Relaxed crystal structures

Ba3BiO (P63/mmc), relaxed in r2SCAN:
{"group": "P6_3/mmc", "cell": {"a": 7.684, "c": 6.375}, "sites": [["Ba", "6h", 0.1634, 0.3268, 0.25], ["Bi", "2d", "1/3", "2/3", 0.75], ["O", "2a", 0, 0, 0]]}
